Relaxed crystal structures

SrBeF4 (P21/c), relaxed in r2SCAN:
{"group": "P2_1/c", "cell": {"a": 5.316, "b": 8.208, "c": 8.572, "beta": 127.77}, "sites": [["Sr", "4e", 0.0355, 0.1907, 0.3332], ["Be", "4e", 0.4318, 0.5476, 0.6835], ["F", "4e", 0.2064, 0.0887, 0.6792], ["F", "4e", 0.24, 0.6815, 0.5283], ["F", "4e", 0.3034, 0.5462, 0.8046], ["F", "4e", 0.4101, 0.1219, 0.1004]]}

SrSiF6 (R-3m), relaxed in r2SCAN:
{"group": "R-3m", "cell": {"a": 6.967, "c": 6.642}, "sites": [["Si", "3a", 0, 0, 0], ["Sr", "3b", 0, 0, 0.5], ["F", "18h", 0.1129, -0.1129, 0.151]]}

SrGeF6 (R-3m), relaxed in r2SCAN:
{"group": "R-3m", "cell": {"a": 7.106, "c": 6.81}, "sites": [["Ge", "3a", 0, 0, 0], ["Sr", "3b", 0, 0, 0.5], ["F", "18h", 0.1166, -0.1166, 0.1594]]}

SrBeF4 (Pnma), relaxed in r2SCAN:
{"group": "Pnma", "cell": {"a": 8.342, "b": 5.189, "c": 6.708}, "sites": [["Sr", "4c", 0.184, 0.25, 0.1564], ["Be", "4c", 0.4442, 0.75, 0.185], ["F", "4c", 0.6152, 0.75, 0.1046], ["F", "4c", 0.3112, 0.75, 0.0284], ["F", "8d", 0.4227, 0.9914, 0.3186]]}

LiSrF3 (Pm-3m), relaxed in r2SCAN:
{"group": "Pm-3m", "cell": {"a": 3.814}, "sites": [["Sr", "1a", 0, 0, 0], ["Li", "1b", 0.5, 0.5, 0.5], ["F", "3c", 0, 0.5, 0.5]]}

SrSiF6 (R-3), relaxed in r2SCAN:
{"group": "R-3", "cell": {"a": 5.163, "c": 14.249}, "sites": [["Si", "3a", 0, 0, 0], ["Sr", "3b", 0, 0, 0.5], ["F", "18f", 0.2799, 0.2526, 0.0688]]}

SrSiF6 (P42/mcm), relaxed in r2SCAN:
{"group": "P4_2/mcm", "cell": {"a": 4.725, "c": 8.987}, "sites": [["Si", "2a", 0, 0, 0], ["Sr", "2d", 0.5, 0.5, 0.25], ["F", "4i", 0.2564, 0.2564, 0], ["F", "8o", 0.1789, 0.1789, 0.3681]]}
